Relaxed structures from a DFT study of these cases:
- Co(CO)3(NO) adsorbed on bare Cu(111)
- the reaction Co(CO)3(NO) → Co(CO)2(NO)* + CO* on bare Cu(111)
- the reaction Co(CO)3(NO) → Co(CO)3* + NO* on bare Cu(111)
- the reaction Co(CO)3(NO) → O* + C3CoNO3* on bare Cu(111)

They can include metastable forms and reference structures, such as a clean host or a free molecule. Learned potentials proposed many of the starting structures, and made any amorphous part.

A slab (C3CoCu64NO4), relaxed in r2SCAN+rVV10 with the first 32 atoms held:
73
Lattice="10.07 0 0 -5.035 8.7209 0 0 0 25" pbc="T T F"
Cu 0 1.454 6
Cu 2.518 1.454 6
Cu 5.035 1.454 6
Cu 7.552 1.454 6
Cu -1.259 3.634 6
Cu 1.259 3.634 6
Cu 3.776 3.634 6
Cu 6.294 3.634 6
Cu -2.518 5.814 6
Cu 0 5.814 6
Cu 2.518 5.814 6
Cu 5.035 5.814 6
Cu -3.776 7.994 6
Cu -1.259 7.994 6
Cu 1.259 7.994 6
Cu 3.776 7.994 6
Cu 1.259 0.727 8.056
Cu 3.776 0.727 8.056
Cu 6.294 0.727 8.056
Cu 8.811 0.727 8.056
Cu 0 2.907 8.056
Cu 2.518 2.907 8.056
Cu 5.035 2.907 8.056
Cu 7.552 2.907 8.056
Cu -1.259 5.087 8.056
Cu 1.259 5.087 8.056
Cu 3.776 5.087 8.056
Cu 6.294 5.087 8.056
Cu -2.518 7.267 8.056
Cu 0 7.267 8.056
Cu 2.518 7.267 8.056
Cu 5.035 7.267 8.056
Cu -0.002 0.004 10.094
Cu 2.511 0.019 10.113
Cu 5.03 0.018 10.119
Cu 7.545 0.003 10.094
Cu 1.266 2.193 10.13
Cu 3.78 2.173 10.105
Cu 6.281 2.192 10.124
Cu 8.806 2.186 10.091
Cu 0.006 4.355 10.116
Cu 2.508 4.354 10.106
Cu 5.034 4.36 10.097
Cu 7.521 4.352 10.12
Cu -1.271 6.539 10.081
Cu 1.245 6.54 10.082
Cu 3.773 6.538 10.097
Cu 6.286 6.544 10.093
Cu -0.027 1.44 12.117
Cu 7.578 1.439 12.114
Cu -1.286 3.636 12.114
Cu 3.791 3.676 12.089
Cu -2.532 5.826 12.118
Cu -0.027 5.836 12.12
Cu 5.027 5.831 12.133
Cu 2.503 5.858 12.105
Cu -3.787 7.994 12.131
Cu -1.271 7.965 12.117
Cu 1.273 7.969 12.12
Cu 3.779 7.993 12.138
Cu 2.528 1.402 12.188
Cu 5.103 1.387 12.217
Cu 1.17 3.689 12.217
Cu 6.279 3.641 12.271
N 2.965 2.701 13.592
O 1.952 3.356 14.056
Co 4.751 2.889 14.241
C 6.423 3.547 14.436
C 5.089 1.176 14.598
O 7.372 3.912 14.99
O 5.303 0.178 15.128
C 4.236 3.693 15.728
O 3.915 4.18 16.707

A slab (C3CoCu64NO4), relaxed in r2SCAN+rVV10 with the first 32 atoms held:
73
Lattice="10.07 0 0 -5.035 8.7209 0 0 0 25" pbc="T T F"
Cu 0 1.454 6
Cu 2.518 1.454 6
Cu 5.035 1.454 6
Cu 7.552 1.454 6
Cu -1.259 3.634 6
Cu 1.259 3.634 6
Cu 3.776 3.634 6
Cu 6.294 3.634 6
Cu -2.518 5.814 6
Cu 0 5.814 6
Cu 2.518 5.814 6
Cu 5.035 5.814 6
Cu -3.776 7.994 6
Cu -1.259 7.994 6
Cu 1.259 7.994 6
Cu 3.776 7.994 6
Cu 1.259 0.727 8.056
Cu 3.776 0.727 8.056
Cu 6.294 0.727 8.056
Cu 8.811 0.727 8.056
Cu 0 2.907 8.056
Cu 2.518 2.907 8.056
Cu 5.035 2.907 8.056
Cu 7.552 2.907 8.056
Cu -1.259 5.087 8.056
Cu 1.259 5.087 8.056
Cu 3.776 5.087 8.056
Cu 6.294 5.087 8.056
Cu -2.518 7.267 8.056
Cu 0 7.267 8.056
Cu 2.518 7.267 8.056
Cu 5.035 7.267 8.056
Cu 5.01 -0.001 10.111
Cu 7.544 0.011 10.081
Cu -1.262 2.185 10.09
Cu 1.268 2.172 10.117
Cu 3.756 2.171 10.11
Cu 6.286 2.183 10.089
Cu -2.522 4.367 10.088
Cu -0.012 4.363 10.082
Cu 2.51 4.362 10.091
Cu 5.033 4.359 10.081
Cu 1.25 6.546 10.091
Cu 3.77 6.545 10.088
Cu -3.779 6.562 10.114
Cu -1.268 6.566 10.115
Cu -5.025 8.72 10.116
Cu 2.506 0.001 10.184
Cu -0.029 1.478 12.119
Cu 5.057 1.476 12.11
Cu 7.548 1.464 12.128
Cu -1.27 3.638 12.132
Cu 6.292 3.639 12.126
Cu 1.235 3.661 12.108
Cu 3.78 3.662 12.105
Cu -2.519 5.792 12.114
Cu 0.002 5.798 12.109
Cu 2.508 5.82 12.118
Cu 5.012 5.796 12.099
Cu 1.276 8.001 12.106
Cu 3.739 8 12.101
Cu 2.512 1.509 12.246
Cu -1.219 7.978 12.25
Cu -3.831 7.974 12.253
N -4.03 7.817 14.202
Co 2.511 0.013 14.327
C 2.68 1.864 14.251
C -0.846 7.929 14.255
O 2.774 2.854 14.854
O 5.218 7.304 14.88
O 0.041 7.503 14.872
C 2.551 0.051 16.073
O 2.594 0.077 17.211

A slab (C3CoCu64NO4), relaxed in r2SCAN+rVV10 with the first 32 atoms held:
73
Lattice="10.07 0 0 -5.035 8.7209 0 0 0 25" pbc="T T F"
Cu 0 1.454 6
Cu 2.518 1.454 6
Cu 5.035 1.454 6
Cu 7.552 1.454 6
Cu -1.259 3.634 6
Cu 1.259 3.634 6
Cu 3.776 3.634 6
Cu 6.294 3.634 6
Cu -2.518 5.814 6
Cu 0 5.814 6
Cu 2.518 5.814 6
Cu 5.035 5.814 6
Cu -3.776 7.994 6
Cu -1.259 7.994 6
Cu 1.259 7.994 6
Cu 3.776 7.994 6
Cu 1.259 0.727 8.056
Cu 3.776 0.727 8.056
Cu 6.294 0.727 8.056
Cu 8.811 0.727 8.056
Cu 0 2.907 8.056
Cu 2.518 2.907 8.056
Cu 5.035 2.907 8.056
Cu 7.552 2.907 8.056
Cu -1.259 5.087 8.056
Cu 1.259 5.087 8.056
Cu 3.776 5.087 8.056
Cu 6.294 5.087 8.056
Cu -2.518 7.267 8.056
Cu 0 7.267 8.056
Cu 2.518 7.267 8.056
Cu 5.035 7.267 8.056
Cu 2.511 0.003 10.104
Cu 5.025 0.004 10.103
Cu 7.545 0.005 10.101
Cu 10.062 0.006 10.098
Cu 1.25 2.186 10.1
Cu 3.768 2.186 10.1
Cu 6.286 2.184 10.098
Cu 8.803 2.185 10.099
Cu -0.009 4.365 10.099
Cu 2.509 4.365 10.101
Cu 5.027 4.366 10.1
Cu 7.544 4.364 10.1
Cu -1.268 6.547 10.106
Cu 1.251 6.545 10.099
Cu 3.768 6.546 10.101
Cu 6.285 6.545 10.1
Cu -0.011 1.459 12.137
Cu 2.506 1.461 12.132
Cu 5.026 1.461 12.133
Cu 7.543 1.461 12.135
Cu -1.268 3.638 12.136
Cu 1.247 3.642 12.137
Cu 3.767 3.641 12.136
Cu 6.282 3.636 12.136
Cu -2.531 5.815 12.134
Cu -0.008 5.819 12.134
Cu 2.508 5.819 12.137
Cu 5.023 5.82 12.137
Cu -3.788 8.001 12.133
Cu 1.25 7.999 12.131
Cu 3.769 8 12.136
Cu -1.268 8.002 12.157
O -2.566 5.765 15.101
O 2.678 1.955 15.297
O 1.646 8.292 15.298
N -2.002 6.72 15.41
C 3.142 0.933 15.506
C 0.526 8.215 15.506
Co -1.204 8.059 15.921
C -1.127 8.187 17.694
O -1.089 8.25 18.832

A slab (C3CoCu64NO4), relaxed in r2SCAN+rVV10 with the first 32 atoms held:
73
Lattice="10.07 0 0 -5.035 8.7209 0 0 0 25" pbc="T T F"
Cu 0 1.454 6
Cu 2.518 1.454 6
Cu 5.035 1.454 6
Cu 7.552 1.454 6
Cu -1.259 3.634 6
Cu 1.259 3.634 6
Cu 3.776 3.634 6
Cu 6.294 3.634 6
Cu -2.518 5.814 6
Cu 0 5.814 6
Cu 2.518 5.814 6
Cu 5.035 5.814 6
Cu -3.776 7.994 6
Cu -1.259 7.994 6
Cu 1.259 7.994 6
Cu 3.776 7.994 6
Cu 1.259 0.727 8.056
Cu 3.776 0.727 8.056
Cu 6.294 0.727 8.056
Cu 8.811 0.727 8.056
Cu 0 2.907 8.056
Cu 2.518 2.907 8.056
Cu 5.035 2.907 8.056
Cu 7.552 2.907 8.056
Cu -1.259 5.087 8.056
Cu 1.259 5.087 8.056
Cu 3.776 5.087 8.056
Cu 6.294 5.087 8.056
Cu -2.518 7.267 8.056
Cu 0 7.267 8.056
Cu 2.518 7.267 8.056
Cu 5.035 7.267 8.056
Cu 2.513 0.01 10.098
Cu 5.033 0.016 10.103
Cu 10.065 0.002 10.092
Cu -1.257 2.181 10.08
Cu 1.277 2.168 10.12
Cu 3.767 2.174 10.125
Cu 6.276 2.177 10.118
Cu -2.515 4.359 10.082
Cu -0.003 4.379 10.114
Cu 2.51 4.364 10.09
Cu 5.031 4.363 10.094
Cu -3.778 6.55 10.097
Cu -1.255 6.545 10.107
Cu 3.768 6.548 10.094
Cu 1.239 6.551 10.129
Cu 2.499 8.716 10.111
Cu -0.01 1.448 12.118
Cu 7.578 1.471 12.117
Cu -1.271 3.613 12.117
Cu 1.264 3.622 12.113
Cu 3.77 3.678 12.114
Cu 6.301 3.672 12.118
Cu -2.555 5.793 12.107
Cu 2.536 5.813 12.12
Cu 5.027 5.83 12.139
Cu -3.796 7.993 12.133
Cu -1.311 8 12.09
Cu 3.775 7.999 12.132
Cu 5.053 1.558 12.212
Cu -0.009 5.723 12.218
Cu 1.291 8.044 12.185
Cu 2.511 1.451 12.271
N -0.053 7.777 13.588
O -0.109 6.574 14.055
Co 3.934 0.516 14.24
C 2.524 1.638 14.422
C 5.246 1.66 14.605
O 1.739 2.28 14.98
O 6.013 2.345 15.12
C -1.542 8.393 15.728
O -1.8 7.872 16.707

A slab (C3CoCu64NO4), relaxed in r2SCAN+rVV10 with the first 32 atoms held:
73
Lattice="10.07 0 0 -5.035 8.7209 0 0 0 25" pbc="T T F"
Cu 0 1.454 6
Cu 2.518 1.454 6
Cu 5.035 1.454 6
Cu 7.552 1.454 6
Cu -1.259 3.634 6
Cu 1.259 3.634 6
Cu 3.776 3.634 6
Cu 6.294 3.634 6
Cu -2.518 5.814 6
Cu 0 5.814 6
Cu 2.518 5.814 6
Cu 5.035 5.814 6
Cu -3.776 7.994 6
Cu -1.259 7.994 6
Cu 1.259 7.994 6
Cu 3.776 7.994 6
Cu 1.259 0.727 8.056
Cu 3.776 0.727 8.056
Cu 6.294 0.727 8.056
Cu 8.811 0.727 8.056
Cu 0 2.907 8.056
Cu 2.518 2.907 8.056
Cu 5.035 2.907 8.056
Cu 7.552 2.907 8.056
Cu -1.259 5.087 8.056
Cu 1.259 5.087 8.056
Cu 3.776 5.087 8.056
Cu 6.294 5.087 8.056
Cu -2.518 7.267 8.056
Cu 0 7.267 8.056
Cu 2.518 7.267 8.056
Cu 5.035 7.267 8.056
Cu 2.509 0.004 10.099
Cu 5.027 0.005 10.1
Cu 7.544 0.006 10.099
Cu 10.061 0.005 10.1
Cu 1.251 2.185 10.102
Cu 3.768 2.184 10.102
Cu 6.287 2.184 10.1
Cu 8.802 2.184 10.1
Cu -0.009 4.365 10.101
Cu 2.509 4.365 10.102
Cu 5.027 4.365 10.101
Cu 7.544 4.364 10.101
Cu -1.267 6.545 10.1
Cu 1.25 6.545 10.102
Cu 3.768 6.545 10.102
Cu 6.286 6.545 10.1
Cu -0.012 1.46 12.137
Cu 2.507 1.455 12.135
Cu 5.027 1.46 12.137
Cu 7.542 1.46 12.14
Cu -1.269 3.638 12.138
Cu 1.248 3.64 12.136
Cu 3.767 3.64 12.137
Cu 6.284 3.638 12.138
Cu -2.527 5.819 12.135
Cu -0.012 5.821 12.135
Cu 2.507 5.82 12.138
Cu 5.027 5.821 12.135
Cu -3.787 8 12.134
Cu -1.268 8 12.134
Cu 1.25 8.002 12.137
Cu 3.765 8.002 12.137
O 2.5 1.545 15.115
O 0.198 5.89 15.282
O 4.86 5.875 15.275
N 2.513 2.66 15.404
C 1.119 5.247 15.487
C 3.936 5.236 15.481
Co 2.524 4.224 15.901
C 2.531 4.38 17.673
O 2.537 4.456 18.811

A slab (C3CoCu64NO4), relaxed in r2SCAN+rVV10 with the first 32 atoms held:
73
Lattice="10.07 0 0 -5.035 8.7209 0 0 0 25" pbc="T T F"
Cu 0 1.454 6
Cu 2.518 1.454 6
Cu 5.035 1.454 6
Cu 7.552 1.454 6
Cu -1.259 3.634 6
Cu 1.259 3.634 6
Cu 3.776 3.634 6
Cu 6.294 3.634 6
Cu -2.518 5.814 6
Cu 0 5.814 6
Cu 2.518 5.814 6
Cu 5.035 5.814 6
Cu -3.776 7.994 6
Cu -1.259 7.994 6
Cu 1.259 7.994 6
Cu 3.776 7.994 6
Cu 1.259 0.727 8.056
Cu 3.776 0.727 8.056
Cu 6.294 0.727 8.056
Cu 8.811 0.727 8.056
Cu 0 2.907 8.056
Cu 2.518 2.907 8.056
Cu 5.035 2.907 8.056
Cu 7.552 2.907 8.056
Cu -1.259 5.087 8.056
Cu 1.259 5.087 8.056
Cu 3.776 5.087 8.056
Cu 6.294 5.087 8.056
Cu -2.518 7.267 8.056
Cu 0 7.267 8.056
Cu 2.518 7.267 8.056
Cu 5.035 7.267 8.056
Cu -0.009 0.02 10.105
Cu 2.506 0.008 10.091
Cu 5.03 0.007 10.092
Cu 7.547 0.01 10.094
Cu -1.251 2.194 10.14
Cu 1.239 2.196 10.137
Cu 3.768 2.187 10.091
Cu 6.293 2.184 10.095
Cu -0.004 4.348 10.138
Cu -2.513 4.357 10.106
Cu 2.491 4.354 10.123
Cu 5.026 4.366 10.081
Cu -1.265 6.539 10.091
Cu 1.252 6.543 10.091
Cu 3.769 6.543 10.081
Cu 6.285 6.544 10.087
Cu 2.546 1.448 12.108
Cu 7.518 1.445 12.135
Cu 5.028 1.453 12.134
Cu 3.788 3.635 12.115
Cu 6.252 3.631 12.109
Cu -2.537 5.837 12.109
Cu 2.515 5.84 12.114
Cu 5.021 5.817 12.11
Cu -0.001 5.859 12.108
Cu -3.776 7.982 12.106
Cu -1.26 8.004 12.122
Cu 1.245 8.005 12.133
Cu 3.744 7.978 12.107
Cu -0.026 1.419 12.222
Cu -1.314 3.648 12.221
Cu 1.295 3.666 12.275
C -1.452 4.271 14.041
C 0.45 1.004 14.052
Co -0.1 2.862 14.338
C 1.487 3.787 14.337
O 0.769 0.144 14.773
O -2.034 4.969 14.774
O 2.305 4.268 15.001
N -0.521 2.639 15.896
O -0.781 2.516 17.006

A slab (C3CoCu64NO4), relaxed in r2SCAN+rVV10 with the first 32 atoms held:
73
Lattice="10.07 0 0 -5.035 8.7209 0 0 0 25" pbc="T T F"
Cu 0 1.454 6
Cu 2.518 1.454 6
Cu 5.035 1.454 6
Cu 7.552 1.454 6
Cu -1.259 3.634 6
Cu 1.259 3.634 6
Cu 3.776 3.634 6
Cu 6.294 3.634 6
Cu -2.518 5.814 6
Cu 0 5.814 6
Cu 2.518 5.814 6
Cu 5.035 5.814 6
Cu -3.776 7.994 6
Cu -1.259 7.994 6
Cu 1.259 7.994 6
Cu 3.776 7.994 6
Cu 1.259 0.727 8.056
Cu 3.776 0.727 8.056
Cu 6.294 0.727 8.056
Cu 8.811 0.727 8.056
Cu 0 2.907 8.056
Cu 2.518 2.907 8.056
Cu 5.035 2.907 8.056
Cu 7.552 2.907 8.056
Cu -1.259 5.087 8.056
Cu 1.259 5.087 8.056
Cu 3.776 5.087 8.056
Cu 6.294 5.087 8.056
Cu -2.518 7.267 8.056
Cu 0 7.267 8.056
Cu 2.518 7.267 8.056
Cu 5.035 7.267 8.056
Cu 2.511 0.006 10.087
Cu 5.032 0.012 10.124
Cu 7.539 0.001 10.103
Cu 10.064 0.005 10.088
Cu -1.264 2.191 10.096
Cu 1.251 2.2 10.107
Cu 3.78 2.18 10.12
Cu 6.273 2.176 10.12
Cu -2.517 4.363 10.096
Cu 0 4.364 10.103
Cu 2.501 4.369 10.11
Cu 5.024 4.362 10.098
Cu -1.258 6.539 10.093
Cu 1.255 6.537 10.1
Cu 3.759 6.538 10.112
Cu 6.287 6.546 10.086
Cu -0.018 1.445 12.119
Cu 2.49 1.438 12.107
Cu 7.567 1.458 12.13
Cu -1.268 3.64 12.136
Cu 3.771 3.658 12.116
Cu 6.299 3.659 12.129
Cu -2.539 5.821 12.121
Cu -0.039 5.834 12.133
Cu 5.049 5.825 12.118
Cu -3.79 7.996 12.127
Cu -1.294 7.988 12.109
Cu 1.266 7.98 12.134
Cu 3.783 8.014 12.12
Cu 5.027 1.457 12.237
Cu 1.245 3.612 12.196
Cu 2.539 5.84 12.192
C 4.959 1.386 14.067
Co 1.218 5.132 14.168
C 1.454 3.441 14.605
C 2.781 5.802 14.626
N -0.076 5.887 14.841
O 1.613 2.42 15.117
O 3.725 6.208 15.146
O 4.913 1.334 15.203
O -0.919 6.405 15.441

A slab (C3CoCu64NO4, net moment 0.7 μB), relaxed in r2SCAN+rVV10 with the first 32 atoms held:
73
Lattice="10.07 0 0 -5.035 8.7209 0 0 0 25" pbc="T T F"
Cu 0 1.454 6
Cu 2.518 1.454 6
Cu 5.035 1.454 6
Cu 7.552 1.454 6
Cu -1.259 3.634 6
Cu 1.259 3.634 6
Cu 3.776 3.634 6
Cu 6.294 3.634 6
Cu -2.518 5.814 6
Cu 0 5.814 6
Cu 2.518 5.814 6
Cu 5.035 5.814 6
Cu -3.776 7.994 6
Cu -1.259 7.994 6
Cu 1.259 7.994 6
Cu 3.776 7.994 6
Cu 1.259 0.727 8.056
Cu 3.776 0.727 8.056
Cu 6.294 0.727 8.056
Cu 8.811 0.727 8.056
Cu 0 2.907 8.056
Cu 2.518 2.907 8.056
Cu 5.035 2.907 8.056
Cu 7.552 2.907 8.056
Cu -1.259 5.087 8.056
Cu 1.259 5.087 8.056
Cu 3.776 5.087 8.056
Cu 6.294 5.087 8.056
Cu -2.518 7.267 8.056
Cu 0 7.267 8.056
Cu 2.518 7.267 8.056
Cu 5.035 7.267 8.056
Cu 2.513 0.011 10.1
Cu 5.031 0.018 10.112
Cu 7.548 0.013 10.101
Cu 10.066 -0.001 10.091
Cu -1.255 2.188 10.103
Cu 1.248 2.189 10.104
Cu 3.77 2.184 10.115
Cu 6.292 2.183 10.117
Cu -0.003 4.359 10.104
Cu 2.523 4.354 10.119
Cu 5.029 4.354 10.098
Cu 7.534 4.357 10.109
Cu -1.256 6.536 10.097
Cu 1.246 6.537 10.096
Cu 3.769 6.542 10.083
Cu 6.29 6.542 10.084
Cu -0.004 1.389 12.134
Cu 2.48 1.447 12.148
Cu -1.304 3.677 12.14
Cu -2.53 5.846 12.119
Cu 2.513 5.845 12.12
Cu 5.026 5.846 12.112
Cu -3.774 7.978 12.12
Cu -1.268 7.987 12.134
Cu 1.256 7.988 12.132
Cu 3.762 7.979 12.12
Cu 5.031 1.402 12.207
Cu 7.585 1.452 12.156
Cu 1.281 3.667 12.164
Cu 3.751 3.667 12.193
Cu 6.305 3.669 12.192
Cu -0.007 5.819 12.155
N 5.032 2.893 13.487
Co -0.043 2.862 14.003
C -0.062 1.262 14.727
O 5.03 2.907 14.686
C -1.401 3.711 14.724
C 1.363 3.668 14.677
O -0.068 0.282 15.327
O -2.224 4.244 15.324
O 2.211 4.162 15.278

A slab (C3CoCu64NO4, net moment 0.4 μB), relaxed in r2SCAN+rVV10 with the first 32 atoms held:
73
Lattice="10.07 0 0 -5.035 8.7209 0 0 0 25" pbc="T T F"
Cu 0 1.454 6
Cu 2.518 1.454 6
Cu 5.035 1.454 6
Cu 7.552 1.454 6
Cu -1.259 3.634 6
Cu 1.259 3.634 6
Cu 3.776 3.634 6
Cu 6.294 3.634 6
Cu -2.518 5.814 6
Cu 0 5.814 6
Cu 2.518 5.814 6
Cu 5.035 5.814 6
Cu -3.776 7.994 6
Cu -1.259 7.994 6
Cu 1.259 7.994 6
Cu 3.776 7.994 6
Cu 1.259 0.727 8.056
Cu 3.776 0.727 8.056
Cu 6.294 0.727 8.056
Cu 8.811 0.727 8.056
Cu 0 2.907 8.056
Cu 2.518 2.907 8.056
Cu 5.035 2.907 8.056
Cu 7.552 2.907 8.056
Cu -1.259 5.087 8.056
Cu 1.259 5.087 8.056
Cu 3.776 5.087 8.056
Cu 6.294 5.087 8.056
Cu -2.518 7.267 8.056
Cu 0 7.267 8.056
Cu 2.518 7.267 8.056
Cu 5.035 7.267 8.056
Cu -0.001 0.019 10.109
Cu 5.031 0.013 10.105
Cu 7.541 0.013 10.1
Cu 1.245 2.176 10.108
Cu 3.782 2.195 10.103
Cu 6.295 2.184 10.127
Cu 8.805 2.184 10.114
Cu -2.516 4.357 10.114
Cu -0.017 4.363 10.094
Cu 2.526 4.355 10.103
Cu 5.037 4.363 10.108
Cu -1.263 6.54 10.083
Cu 1.262 6.535 10.073
Cu 3.789 6.536 10.108
Cu 6.274 6.528 10.104
Cu -2.513 8.719 10.085
Cu 2.505 1.432 12.099
Cu 1.26 3.664 12.101
Cu -2.501 5.846 12.117
Cu -0.001 5.832 12.115
Cu 2.493 5.826 12.126
Cu -3.757 8.009 12.097
Cu -1.266 7.971 12.118
Cu 1.245 7.957 12.106
Cu 3.76 7.977 12.096
Cu 0.054 1.434 12.248
Cu 5.018 1.352 12.2
Cu 7.517 1.391 12.219
Cu -1.234 3.707 12.218
Cu 3.7 3.662 12.211
Cu 6.34 3.69 12.173
Cu 5.036 5.871 12.246
O 8.797 2.201 13.326
N 5.039 2.838 13.254
Co 5.086 4.373 14.276
C 5.039 6.175 14.397
O 5.007 7.212 14.911
C 6.546 4.123 15.27
C 3.739 4.057 15.391
O 7.44 3.957 15.955
O 2.897 3.828 16.123

A slab (C3CoCu64NO4), relaxed in r2SCAN+rVV10 with the first 32 atoms held:
73
Lattice="10.07 0 0 -5.035 8.7209 0 0 0 25" pbc="T T F"
Cu 0 1.454 6
Cu 2.518 1.454 6
Cu 5.035 1.454 6
Cu 7.553 1.454 6
Cu -1.259 3.634 6
Cu 1.259 3.634 6
Cu 3.776 3.634 6
Cu 6.294 3.634 6
Cu -2.517 5.814 6
Cu 0 5.814 6
Cu 2.517 5.814 6
Cu 5.035 5.814 6
Cu -3.776 7.994 6
Cu -1.259 7.994 6
Cu 1.259 7.994 6
Cu 3.776 7.994 6
Cu 1.259 0.727 8.056
Cu 3.776 0.727 8.056
Cu 6.294 0.727 8.056
Cu 8.811 0.727 8.056
Cu 0 2.907 8.056
Cu 2.517 2.907 8.056
Cu 5.035 2.907 8.056
Cu 7.552 2.907 8.056
Cu -1.259 5.087 8.056
Cu 1.259 5.087 8.056
Cu 3.776 5.087 8.056
Cu 6.294 5.087 8.056
Cu -2.518 7.267 8.056
Cu 0 7.267 8.056
Cu 2.518 7.267 8.056
Cu 5.035 7.267 8.056
Cu 2.506 0.003 10.078
Cu 7.544 0 10.089
Cu 10.064 0.004 10.08
Cu -1.264 2.188 10.09
Cu 1.251 2.204 10.113
Cu 3.766 2.186 10.092
Cu 6.286 2.184 10.092
Cu -2.519 4.363 10.091
Cu 0.01 4.375 10.144
Cu 2.499 4.371 10.132
Cu 5.024 4.366 10.091
Cu -1.25 6.535 10.114
Cu 1.251 6.523 10.142
Cu 3.752 6.534 10.113
Cu 6.285 6.548 10.079
Cu -0.004 8.719 10.091
Cu -0.027 1.443 12.106
Cu 2.522 1.439 12.106
Cu 5.031 1.458 12.133
Cu 7.537 1.462 12.131
Cu -1.296 3.619 12.116
Cu 3.801 3.618 12.111
Cu 6.286 3.632 12.132
Cu -2.557 5.814 12.102
Cu 5.05 5.815 12.106
Cu -3.789 8 12.108
Cu -1.282 8.027 12.101
Cu 1.255 8.034 12.113
Cu 3.773 8.023 12.104
Cu 1.252 3.596 12.247
Cu 2.55 5.839 12.245
Cu -0.06 5.848 12.251
C 1.408 3.243 14.249
N -0.252 6.021 14.197
Co 1.254 5.099 14.317
C 2.919 5.927 14.253
O 1.492 2.258 14.86
O 3.794 6.382 14.868
O -1.054 6.549 14.887
C 1.299 5.066 16.066
O 1.342 5.041 17.203
